Relaxed structures: amorphous SiO2/HfO2 with an oxide layer of 50% P and 50% Sc

Each slab has the added oxide between SiO2 below and HfO2 above. Learned potentials melted, quenched and relaxed it. DFT then relaxed only its middle, for up to 12 steps.

A slab (Hf24O112P4Sc4Si24), relaxed in r2SCAN:
168
Lattice="10.5 0 0 0 10.5 0 0 0 30" pbc="T T F"
O 3.533 9.895 5.416
O 1.272 0.677 5.505
O 3.287 2.171 5.472
O 3.229 7.18 5.765
O 9.991 2.781 5.859
Si 2.821 0.724 6.019
O 2.45 4.68 5.982
O 9.232 0.253 6.208
O 5.011 3.895 6.159
Si 0.002 1.269 6.266
O 7.404 2.807 6.315
Si 3.462 3.5 6.378
Si 3.416 8.642 6.446
Si 2.376 6.126 6.677
Si 8.826 3.444 6.786
O 0.836 6.633 6.839
O 8.62 5.064 6.885
Si 6.089 3.212 7.163
O 1.993 8.897 7.242
O 7.237 9.408 7.333
O 4.726 8.61 7.379
Si 8.752 9.887 7.507
O 3.221 0.674 7.625
O 6.768 6.92 7.579
O 9.786 8.64 7.68
O 0.48 1.343 7.825
Si 0.744 7.982 7.769
O 5.498 1.942 7.985
O 3.233 3.182 7.978
Si 7.53 5.58 8.001
Si 6.188 8.374 7.997
O 6.457 4.384 8.214
O 3.021 6.167 8.191
O 9.069 2.975 8.328
Si 3.953 1.817 8.527
O 8.807 0.345 8.827
Si 9.789 1.639 8.886
O 1.093 7.583 9.303
O 8.28 5.858 9.406
Si 2.458 6.751 9.619
O 6.059 8.322 9.629
O 3.972 1.678 10.101
O 3.555 7.754 10.253
O 10.368 1.848 10.35
O 2.078 5.548 10.617
Si 4.922 8.416 10.801
Si 7.925 5.488 10.919
O 7.955 3.864 11.063
O 4.904 9.979 11.128
Si 4.737 1.041 11.385
O 6.381 5.75 11.366
O 6.222 1.747 11.583
O 0.167 4.027 11.831
O 8.831 6.501 11.83
Si 10.39 2.399 11.869
Si 1.582 4.832 11.969
Si 7.449 2.709 12.075
O 5.169 7.726 12.278
O 2.71 3.755 12.374
O 8.882 2.03 12.481
O 3.647 1.149 12.561
O 1.142 1.755 12.641
Si 5.92 6.392 12.776
Si 2.673 2.317 13.127
O 1.489 5.952 13.132
Si 8.582 7.32 13.236
O 6.855 3.427 13.44
O 8.336 8.892 13.393
O 5.074 5.276 13.634
O 7.163 6.67 13.77
O 4.412 2.921 13.976
P 5.512 3.879 14.212
O 9.807 6.928 14.206
Si 0.815 6.481 14.487
O 2.231 2.247 14.735
O 1.685 7.788 15.003
Sc 7.612 9.559 15.144
O 6.144 0.725 15.303
O 9.255 3.022 15.574
O 6.037 3.893 15.626
O 0.765 5.41 15.682
O 3.698 9.079 15.694
Sc 7.4 2.3 15.844
O 8.666 0.431 16.021
P 2.474 2.702 16.167
P 2.716 8 16.154
O 3.027 4.087 16.382
O 3.348 6.653 16.497
O 6.301 8.952 16.589
Hf 10.041 4.293 16.706
Hf 4.985 10.396 16.652
O 1.081 2.641 16.836
O 8.466 5.592 16.809
O 8.711 8.167 16.791
O 3.365 1.646 16.898
Sc 9.807 1.25 17.33
O 2.024 8.536 17.407
P 8.65 6.879 17.604
O 7.903 2.491 17.76
Hf 3.373 5.269 18.108
O 6.148 0.331 18.289
Sc 7.534 9.316 18.284
O 0.978 0.542 18.424
O 4.83 4.027 18.408
O 9.974 6.729 18.387
O 7.514 7.083 18.638
O 10.025 3.552 18.663
O 3.775 10.293 18.736
O 9.025 0.087 18.824
O 4.589 6.983 18.792
Hf 2.629 1.532 18.966
O 2.312 3.666 19.175
Hf 3.006 8.341 19.236
O 2.027 6.467 19.389
Hf 8.091 3.117 19.588
O 6.941 4.771 20.061
O 6.584 8.875 20.071
Hf 0.018 0.012 20.19
Hf 5.427 0.06 20.162
Hf 5.982 6.821 20.171
O 1.385 8.915 20.201
O 6.622 1.996 20.287
Hf 5.204 3.575 20.264
Hf 0.228 7.12 20.251
Hf 0.634 3.507 20.352
O 1.441 1.637 20.592
O 4.104 1.774 20.562
O 9.479 2.051 20.72
O 9.5 8.707 20.748
O 9.977 5.25 20.772
O 4.439 5.378 20.79
O 4.192 8.865 20.79
O 0.253 0.057 22.396
O 5.502 0.067 22.382
O 0.255 3.559 22.399
O 5.502 3.564 22.383
O 0.254 7.061 22.399
O 5.503 7.066 22.379
O 2.974 0.061 22.577
O 8.227 0.07 22.589
O 2.977 3.564 22.581
O 8.229 3.567 22.587
O 2.974 7.064 22.576
O 8.231 7.069 22.588
Hf 4.094 1.814 22.863
Hf 9.345 1.817 22.883
Hf 4.093 5.316 22.863
Hf 9.346 5.317 22.883
Hf 4.093 8.814 22.861
Hf 9.345 8.82 22.882
Hf 1.512 0.06 23.976
Hf 6.753 0.069 23.971
Hf 1.514 3.561 23.978
Hf 6.755 3.568 23.97
Hf 1.513 7.062 23.978
Hf 6.755 7.069 23.968
O 5.464 1.821 24.339
O 5.462 5.321 24.337
O 5.462 8.819 24.335
O 0.222 1.811 24.352
O 2.664 1.81 24.395
O 7.905 1.82 24.405
O 0.218 5.309 24.356
O 2.66 5.315 24.395
O 7.902 5.319 24.4
O 0.218 8.817 24.355
O 2.662 8.809 24.395
O 7.902 8.82 24.401

A slab (Hf24O112P4Sc4Si24), relaxed in r2SCAN:
168
Lattice="10.5 0 0 0 10.5 0 0 0 29" pbc="T T F"
O 6.418 1.572 5.058
O 6.151 4.342 5.083
O 4.098 6.416 5.059
O 1.29 6.825 5.103
O 8.534 3.008 5.231
O 9.166 7.465 5.203
O 7.341 9.453 5.364
O 0.769 2.7 5.63
Si 6.956 3.012 5.627
O 6.619 6.899 5.635
O 4.811 10.078 5.623
O 10.021 4.987 5.692
Si 5.498 5.743 5.691
Si 6.309 0.128 5.817
Si 10.364 6.546 5.833
Si 2.75 7.057 5.798
Si 7.791 7.989 5.918
Si 9.867 3.431 6.038
O 2.774 8.665 6.029
O 2.642 0.963 6.088
Si 3.431 10.082 6.451
Si 2.055 2.389 6.586
O 3.116 3.634 6.606
O 5.06 5.32 7.197
O 2.64 6.227 7.191
O 6.863 2.955 7.26
O 6.517 0.387 7.402
O 10.346 6.828 7.444
O 8.091 8.083 7.525
O 9.66 3.035 7.613
Si 3.524 4.917 7.55
O 1.585 2.335 8.144
O 3.594 10.123 8.058
Si 6.589 1.735 8.287
Si 9.029 7.041 8.364
O 8.13 5.674 8.538
Si 0.243 2.999 8.854
O 5.216 1.857 9.118
O 3.478 4.518 9.086
O 7.868 1.465 9.194
Sc 3.563 1 9.484
O 0.912 4.303 9.575
O 9.476 7.883 9.666
Si 7.346 5.38 9.97
O 6.101 6.422 10.031
O 10.147 2.172 10.092
Si 2.424 4.209 10.266
O 6.854 3.916 10.44
Si 8.794 1.367 10.469
O 7.149 8.849 10.469
O 4.564 8.435 10.677
Si 8.751 8.873 10.731
O 9.306 10.362 10.722
O 2.746 2.689 10.786
Si 6.008 7.786 10.868
O 8.402 5.823 11.098
O 2.66 5.449 11.303
O 3.389 0.094 11.45
O 7.957 1.923 11.728
O 2.21 8.091 11.726
O 0.314 6.268 11.831
Si 3.537 9.016 11.786
Si 6.761 3.033 11.852
O 5.289 2.465 12.126
Si 1.845 6.555 12.141
Si 9.293 6.607 12.167
O 9.062 8.205 12.169
O 6.213 7.449 12.477
Hf 3.399 2.004 12.78
O 7.235 3.949 13.132
O 2.503 3.651 13.291
O 4.216 8.674 13.281
O 8.874 6.058 13.596
P 5.273 7.564 13.731
O 2.114 0.548 13.829
O 2.068 6.438 13.769
O 4.67 6.222 13.995
Si 8.236 4.695 14.137
O 4.137 2.327 14.64
Sc 3.45 4.502 14.706
O 1.265 8.833 14.684
O 9.439 3.841 14.791
O 6.065 8.152 14.883
O 6.675 0.732 14.965
Si 1.629 7.278 15.125
P 1.699 10.296 15.061
O 7.323 5.364 15.34
O 0.417 0.507 15.651
O 0.316 6.497 15.652
Hf 5.557 1.92 15.934
O 5.149 4.228 15.901
Hf 0.181 4.62 16.111
O 2.808 7.144 16.176
Hf 6.748 9.587 16.205
O 2.698 10.226 16.173
O 8.658 10.343 16.198
O 2.087 4.013 16.344
P 6.51 4.663 16.442
O 7.172 3.263 16.664
O 5.159 0.101 16.783
P 9.934 0.171 16.895
O 6.483 5.544 17.638
O 10.456 9.436 17.617
O 9.935 1.472 17.724
O 9.649 4.63 17.751
O 4.597 2.147 17.884
O 4.571 8.515 17.989
O 7.15 8.993 18.064
Hf 3.542 10.417 18.069
Hf 2.992 3.426 18.245
O 3.919 5.241 18.168
Hf 3.105 7.128 18.216
Sc 8.295 2.842 18.435
O 7.194 1.262 18.642
O 2.219 1.426 18.577
O 1.226 6.589 18.708
O 2.237 9.008 18.856
O 1.427 3.791 19.375
O 6.746 3.655 19.527
Hf 10.475 5.232 19.522
Hf 5.93 8.562 19.509
Hf 0.357 8.682 19.497
Hf 5.535 5.304 19.554
Hf 5.692 1.919 19.658
Sc 0.616 1.797 19.754
O 4.696 0.021 19.853
O 6.676 6.838 19.875
O 9.529 3.33 19.996
O 4.198 3.467 20.012
O 4.16 6.99 20.008
O 9.653 7.059 20.009
O 10.217 10.476 20.062
O 2.526 1.736 21.606
O 7.776 1.736 21.609
O 2.526 5.238 21.606
O 7.776 5.237 21.608
O 2.527 8.736 21.606
O 7.776 8.734 21.608
O 5.055 1.735 21.804
O 10.303 1.733 21.808
O 5.055 5.234 21.803
O 10.304 5.233 21.806
O 5.054 8.736 21.802
O 10.304 8.733 21.805
Hf 3.943 3.486 22.089
Hf 9.192 3.482 22.094
Hf 3.942 6.985 22.088
Hf 9.192 6.982 22.093
Hf 3.943 10.486 22.09
Hf 9.193 10.481 22.093
Hf 1.279 1.732 23.193
Hf 6.528 1.734 23.194
Hf 1.28 5.232 23.193
Hf 6.529 5.234 23.194
Hf 1.281 8.731 23.192
Hf 6.528 8.734 23.192
O 0.134 3.483 23.621
O 2.575 3.485 23.561
O 5.383 3.486 23.617
O 7.824 3.486 23.567
O 0.136 6.982 23.618
O 2.576 6.985 23.564
O 5.384 6.985 23.615
O 7.825 6.985 23.568
O 0.134 10.482 23.619
O 2.576 10.484 23.562
O 5.383 10.485 23.615
O 7.825 10.483 23.566

A slab (Hf24O112P4Sc4Si24), relaxed in r2SCAN:
168
Lattice="10.5 0 0 0 10.5 0 0 0 30" pbc="T T F"
O 2.559 4.74 5.416
O 4.433 6.752 5.429
O 5.259 4.156 5.485
O 10.474 4.151 5.753
Si 4.066 5.213 5.863
O 2.59 8.597 5.862
O 5.133 9.379 5.925
O 5.955 1.586 5.97
O 10.284 9.016 6.14
O 7.864 3.404 6.163
Si 6.244 3.152 6.35
Si 4.122 8.143 6.268
Si 1.242 4.993 6.367
O 0.971 6.608 6.399
O 7.634 10.082 6.426
Si 6.064 0.06 6.584
Si 1.165 8.214 6.57
Si 9.262 3.897 6.827
Si 8.955 9.348 7.066
O 3.843 5.244 7.462
O 9.126 5.378 7.469
O 8.441 7.936 7.64
O 5.896 3.523 7.896
O 1.379 4.453 7.919
O 4.256 7.725 7.867
O 9.848 2.943 8.042
O 5.434 0.229 8.083
O 1.408 8.662 8.103
O 6.817 6.023 8.243
Si 8.358 6.497 8.319
O 9.446 10.3 8.28
Si 3.867 6.323 8.656
Si 0.545 3.571 9.016
Si 6.134 4.733 8.957
O 2.565 6.665 9.483
Si 1.716 8.042 9.595
Si 5.792 10.277 9.581
Si 8.729 0.205 9.738
O 4.861 5.502 9.653
O 7.344 9.854 9.742
O 1.401 2.476 9.806
O 8.686 6.508 9.87
O 5.32 1.209 10.142
O 8.198 1.709 10.146
O 0.064 4.697 10.095
O 6.948 4.03 10.166
O 0.426 7.473 10.359
O 5.009 9.111 10.401
O 2.493 9.095 10.563
Si 10.044 6.143 10.658
O 9.72 10.282 10.956
Si 7.425 2.802 11.113
Si 1.926 2.268 11.325
O 3.5 2.615 11.454
Si 3.816 9.34 11.492
Si 4.787 1.642 11.578
O 1.559 0.74 11.717
O 6.154 2.337 12.11
Si 0.177 0.047 12.234
O 4.186 0.27 12.222
O 8.456 3.368 12.196
O 9.684 6.055 12.205
O 1.134 3.178 12.407
O 3.77 8.369 12.787
O 0.498 9.14 12.96
O 10.092 1.181 13.289
Sc 8.843 4.813 13.337
Si 0.416 2.533 13.708
Si 0.634 8.352 14.385
Si 3.733 8.39 14.409
O 10.188 3.747 14.481
O 0.532 6.738 14.483
O 1.649 1.957 14.667
O 2.187 8.69 14.926
O 4.243 7 14.988
O 4.823 9.518 15.028
O 9.884 8.908 15.268
O 8.338 5.397 15.379
O 5.857 4.875 15.566
Sc -0.001 5.526 15.862
P 1.898 1.637 16.152
O 2.563 0.331 16.342
P 7.186 4.836 16.258
O 6.197 0.63 16.408
P 5.616 9.703 16.391
O 6.8 8.691 16.472
O 2.954 2.771 16.57
O 7.604 3.434 16.734
Sc 4.814 6.415 16.69
O 0.611 1.825 16.946
O 1.417 4.685 16.994
Hf 9.019 8.736 17.015
O 10.041 6.86 17.311
O 7.006 5.811 17.475
O 4.632 9.496 17.531
P 2.568 3.912 17.598
O 3.214 7.269 17.599
Sc 2.47 9.215 17.657
O 0.289 9.465 17.693
O 8.568 0.128 17.761
Hf 7.242 1.742 17.777
O 3.807 4.788 17.776
Hf 10.407 0.744 18.606
O 5.756 2.236 18.899
O 2.163 3.17 18.869
O 8.887 2.311 19.029
O 1.874 0.284 19.134
O 8.681 8.004 19.126
O 5.422 7.226 19.238
Hf 0.07 6.807 19.337
Hf 7.289 6.323 19.493
Hf 3.364 6.463 19.496
O 1.843 8.112 19.467
O 9.194 5.336 19.731
O 1.537 5.518 19.863
O 6.83 4.584 20.264
O 3.94 4.684 20.434
O 6.964 9.884 20.501
O 10.229 10.329 20.455
Hf 5.362 3.135 20.596
Hf 8.747 3.485 20.635
O 3.805 9.903 20.71
Hf 2.1 3.749 20.836
Hf 5.355 8.733 20.768
Hf 1.87 9.687 20.757
Hf 8.704 9.097 20.94
O 0.174 2.908 21.096
O 3.536 2.309 21.192
O 7.165 2.31 21.236
O 3.731 7.366 21.215
O 7.178 7.422 21.204
O 10.375 7.675 21.157
O 1.855 0.472 22.773
O 5.353 0.473 22.773
O 8.856 0.472 22.774
O 1.853 5.723 22.772
O 5.355 5.723 22.772
O 8.856 5.723 22.771
O 1.855 2.998 22.965
O 5.355 2.998 22.968
O 8.852 2.998 22.965
O 1.854 8.25 22.964
O 5.354 8.249 22.967
O 8.854 8.249 22.965
Hf 0.103 1.883 23.255
Hf 3.604 1.883 23.256
Hf 7.103 1.884 23.257
Hf 0.103 7.133 23.254
Hf 3.603 7.134 23.254
Hf 7.104 7.134 23.255
Hf 1.855 4.469 24.355
Hf 5.355 4.47 24.355
Hf 8.854 4.47 24.355
Hf 1.854 9.719 24.356
Hf 5.355 9.72 24.357
Hf 8.855 9.719 24.357
O 0.105 0.514 24.731
O 3.604 0.513 24.732
O 7.104 0.512 24.73
O 0.103 5.764 24.728
O 3.603 5.764 24.728
O 7.106 5.763 24.728
O 0.103 3.322 24.778
O 3.604 3.322 24.781
O 7.104 3.321 24.783
O 0.104 8.571 24.78
O 3.603 8.572 24.78
O 7.105 8.571 24.782

A slab (Hf24O112P4Sc4Si24), relaxed in r2SCAN:
168
Lattice="10.5 0 0 0 10.5 0 0 0 29" pbc="T T F"
O 8.712 0.802 5.015
O 0.924 1.578 5.129
O 3.571 0.845 5.182
O 3.072 6.178 5.17
O 9.361 3.34 5.257
O 2.744 3.464 5.27
O 6.132 10.405 5.413
O 8.337 8.736 5.456
Si 9.87 1.815 5.594
O 0.664 5.128 5.578
O 4.128 8.732 5.64
Si 2.43 1.911 5.699
O 8.807 6.131 5.666
Si 2.249 4.91 5.819
Si 7.721 10.218 5.758
Si 4.583 10.281 5.939
Si 9.651 4.77 6
Si 3.612 7.319 6.227
Si 8.448 7.494 6.496
O 4.711 6.505 7.105
O 9.931 1.533 7.198
O 7.008 7.413 7.19
O 2.352 7.602 7.236
O 2.51 1.845 7.326
O 2.392 4.998 7.444
O 7.852 10.403 7.371
O 4.439 0.126 7.542
O 9.295 4.494 7.573
O 9.434 7.773 7.774
O 7.606 2.42 7.867
O 6.715 4.896 7.955
Si 6.062 6.389 7.965
Si 8.604 1.15 8.052
Si 3.667 1.329 8.344
Si 7.96 3.932 8.325
Si 2.115 6.365 8.275
O 4.771 2.489 8.72
O 0.657 6.373 8.942
Si 10.05 7.515 9.271
O 3.124 6.556 9.524
O 5.81 6.766 9.506
O 3.013 0.54 9.568
O 8.981 0.884 9.574
O 8.254 3.929 9.911
O 2.807 3.726 10.072
O 0.258 8.708 10.107
Si 4.307 3.187 10.159
O 8.922 6.868 10.263
O 0.349 3.829 10.508
O 5.261 4.375 10.677
Si 5.572 5.971 10.881
Si 3.238 0.471 11.147
Si 9.356 3.728 11.085
Si 2.805 6.873 11.078
Si 8.839 0.83 11.194
O 4.188 1.942 11.299
Si 1.742 4.086 11.267
O 2.302 8.319 11.471
O 7.289 0.628 11.593
Si 0.778 9.337 11.614
O 1.778 0.21 11.746
O 1.917 5.661 11.669
O 6.889 6.092 11.747
Si 8.475 6.365 11.741
O 4.365 6.756 11.716
O 9.174 2.313 11.804
O 9.825 10.239 11.79
O 4.378 10.1 11.893
O 9.162 4.95 12.128
Sc 5.728 1.049 12.567
O 1.992 3.204 12.571
O 8.775 7.409 12.909
O 0.561 8.62 13.12
Sc 4.665 8.514 13.274
O 5.099 2.729 13.798
Si 9.755 8.18 13.925
O 5.949 10.046 13.896
O 6.016 7.184 13.976
Sc 3.06 2.73 14.116
O 8.9 9.301 14.696
O 7.551 1.855 14.852
O 3.62 8.606 14.87
O 2.978 0.976 15.015
O 10.191 7.083 15.097
Hf 7.379 10.409 15.137
O 7.109 5.192 15.211
P 6.039 6.317 15.213
Hf 6.272 3.269 15.265
O 4.722 5.465 15.264
O 2.39 3.856 15.585
Hf 2.867 9.907 16.049
O 0.801 9.647 16.084
O 10.214 4.879 16.232
O 0.092 1.577 16.342
P 0.166 6.359 16.351
O 6.231 7.265 16.413
O 1.668 6.415 16.52
O 5.461 2.343 16.761
Hf 0.89 3.371 16.822
Sc 3.42 5.316 16.805
O 6.427 10.043 16.795
P 0.347 0.23 17.071
O 10.002 6.951 17.623
O 5.2 4.88 17.781
O 4.08 10.043 17.791
O 1.651 0.437 17.893
O 3.865 7.216 17.858
O 9.61 10.368 17.873
Hf 5.587 8.415 17.986
O 2.437 3.809 18.102
Hf 5.744 1.05 18.23
O 10.45 3.421 18.671
O 7.497 1.82 18.848
P 5.746 5.387 19.096
O 6.297 6.823 19.075
O 6.696 9.777 19.2
O 1.578 8.441 19.504
Hf 2.888 0.059 19.642
O 6.85 4.448 19.559
Hf 10.448 7.063 19.581
Hf 8.612 3.435 19.692
Hf 3.081 7.169 19.692
Hf 8.498 10.486 19.656
O 4.484 1.311 19.793
O 1.589 5.772 19.802
Hf 1.637 3.585 19.894
O 4.515 5.403 20.096
O 4.203 8.815 20.141
O 1.841 1.693 20.15
O 9.54 5.287 20.195
O 9.489 8.764 20.165
O 9.483 1.698 20.291
O 3.051 0.019 21.814
O 8.304 0.013 21.813
O 3.052 3.506 21.805
O 8.307 3.524 21.805
O 3.058 6.995 21.811
O 8.31 7.024 21.803
O 0.33 0.015 22.019
O 5.576 0.016 22.009
O 0.329 3.517 22.007
O 5.581 3.515 21.993
O 0.337 7.018 22.004
O 5.583 7.012 21.994
Hf 4.46 1.767 22.295
Hf 9.717 1.767 22.297
Hf 4.461 5.262 22.289
Hf 9.717 5.27 22.29
Hf 4.468 8.761 22.293
Hf 9.717 8.765 22.302
Hf 1.802 0.013 23.403
Hf 7.048 0.017 23.393
Hf 1.801 3.513 23.394
Hf 7.045 3.519 23.385
Hf 1.8 7.009 23.396
Hf 7.051 7.015 23.385
O 0.65 1.768 23.828
O 3.091 1.766 23.771
O 5.898 1.772 23.818
O 8.337 1.774 23.759
O 0.647 5.268 23.823
O 3.091 5.253 23.765
O 5.896 5.266 23.814
O 8.338 5.274 23.756
O 0.652 8.76 23.833
O 3.092 8.757 23.759
O 5.901 8.763 23.817
O 8.34 8.766 23.769

A slab (Hf24O112P4Sc4Si24), relaxed in r2SCAN:
168
Lattice="10.5 0 0 0 10.5 0 0 0 30" pbc="T T F"
O 4.519 5.859 5.397
O 6.736 7.377 5.536
O 4.384 8.617 5.499
O 4.951 3.143 5.732
O 5.227 0.574 5.934
O 8.844 5.83 5.875
Si 5.155 7.275 5.92
O 8.979 3.137 6.074
O 2.621 10.382 6.186
O 0.638 4.596 6.331
Si 4.517 4.554 6.388
Si 4.161 9.939 6.406
Si 8.043 7.101 6.471
O 9.036 8.365 6.533
O 8.569 0.456 6.58
O 1.422 2.11 6.641
Si 9.541 4.578 6.59
Si 5.426 1.963 6.749
Si 8.461 1.982 7.095
O 3.075 4.313 7.082
Si 1.598 0.597 7.222
Si 1.624 3.633 7.196
O 6.899 2.22 7.314
Si 9.264 9.726 7.37
O 0.322 10.137 7.414
O 5.689 4.797 7.495
O 5.017 7.252 7.547
O 7.51 6.721 7.969
O 4.37 9.854 8.045
O 4.508 1.939 8.103
O 9.303 4.631 8.224
Si 6.006 6.187 8.268
O 9.339 2.092 8.477
O 2.257 0.732 8.7
O 1.1 3.578 8.748
O 8.564 9.489 8.837
Si 3.866 0.668 8.886
Si 10.008 3.449 9.109
O 5.635 6.124 9.794
O 4.258 0.641 10.448
Si 8.984 9.357 10.387
O 9.865 3.565 10.696
O 10.225 10.193 10.83
O 4.574 4.158 11.205
Si 5.087 5.718 11.238
O 8.118 8.455 11.312
O 2.019 0.186 11.605
O 1.856 3.931 11.605
O 0.065 5.904 11.649
O 3.68 6.501 11.643
Si 0.31 4.314 11.781
Si 3.539 0.666 11.924
Si 3.364 3.701 12.199
O 6.286 6.083 12.24
O 0.692 8.451 12.327
Si 0.689 10.08 12.392
O 3.517 2.16 12.544
Si 0.276 7.005 12.864
Sc 7.552 7.337 12.973
O 4.526 10.395 12.975
O 9.816 0.123 13.199
Si 3.179 6.257 13.182
O 10.3 3.772 13.253
O 8.327 2.248 13.502
O 3.492 4.68 13.505
O 7.102 10.363 13.48
O 1.628 6.448 13.594
O 9.373 7.027 13.649
Si 8.478 0.629 13.916
O 1.694 10.378 13.885
O 4.088 7.273 14.006
P 9.113 3.402 14.191
Si 5.593 10.498 14.209
O 8.227 4.595 14.422
O 6.611 6.912 14.935
O 5.431 9.156 15.124
Si 5.15 7.58 15.159
O 5.573 1.186 15.288
P 1.925 10.095 15.361
O 8.571 0.562 15.515
O 9.697 2.914 15.503
O 1.707 8.588 15.554
O 3.273 10.497 15.922
Sc 8.019 5.798 16.052
O 0.889 0.393 16.158
O 4.308 7.054 16.481
O 8.939 7.669 16.472
Hf 9.819 1.306 16.815
O 0.796 5.929 16.812
O 6.465 4.853 16.995
Hf 2.119 7.288 17.018
Sc 4.798 0.824 17.081
O 3.459 3.877 17.081
O 1.082 2.872 17.16
O 7.125 9.141 17.448
P 8.615 8.694 17.513
O 8.809 4.802 17.708
O 9.48 9.918 17.707
P 2.461 3.005 17.835
Hf 4.712 5.429 17.767
Sc 0.21 4.637 18.094
O 3.07 1.655 18.199
O 5.982 2.089 18.369
O 1.596 8.534 18.39
O 8.928 2.186 18.562
O 2.928 6.143 18.567
Hf 7.314 3.729 18.693
O 8.577 7.963 18.927
O 5.102 10.236 18.949
O 5.518 7.02 19.032
O 2.013 3.634 19.206
O 5.437 4.398 19.32
Hf 6.486 8.877 19.349
O 0.209 5.6 19.915
O 0.334 0.319 20.098
Hf 5.518 1.374 20.225
O 7.702 5.196 20.202
Hf 1.677 9.226 20.179
O 7.338 0.006 20.317
O 2.993 0.132 20.428
Hf 9.048 1.292 20.426
Hf 9.11 6.685 20.447
Hf 1.995 1.817 20.476
Hf 2.304 6.094 20.501
O 7.211 2.568 20.742
Hf 5.763 5.893 20.662
O 3.17 7.904 20.833
O 3.857 2.48 20.95
O 0.089 2.64 20.995
O 7.109 7.679 20.979
O 0.171 7.995 20.972
O 3.864 5.259 21.097
O 1.931 1.413 22.583
O 5.423 1.411 22.584
O 8.918 1.411 22.585
O 1.927 6.669 22.558
O 5.42 6.664 22.562
O 8.919 6.666 22.559
O 1.927 3.939 22.768
O 5.423 3.937 22.778
O 8.923 3.937 22.773
O 1.929 9.196 22.756
O 5.432 9.194 22.759
O 8.927 9.194 22.757
Hf 0.178 8.079 23.036
Hf 3.679 8.077 23.038
Hf 7.178 8.076 23.041
Hf 0.176 2.825 23.066
Hf 3.674 2.822 23.07
Hf 7.172 2.823 23.071
Hf 1.926 5.417 24.147
Hf 8.925 5.417 24.149
Hf 1.93 0.155 24.16
Hf 5.43 0.155 24.163
Hf 8.928 0.155 24.162
Hf 5.423 5.417 24.154
O 3.676 1.449 24.544
O 0.177 1.45 24.535
O 7.172 1.451 24.546
O 0.174 6.709 24.508
O 3.672 6.709 24.515
O 7.172 6.71 24.517
O 0.177 4.27 24.583
O 3.671 4.267 24.59
O 7.175 4.27 24.589
O 0.179 9.507 24.574
O 3.681 9.505 24.574
O 7.181 9.506 24.58
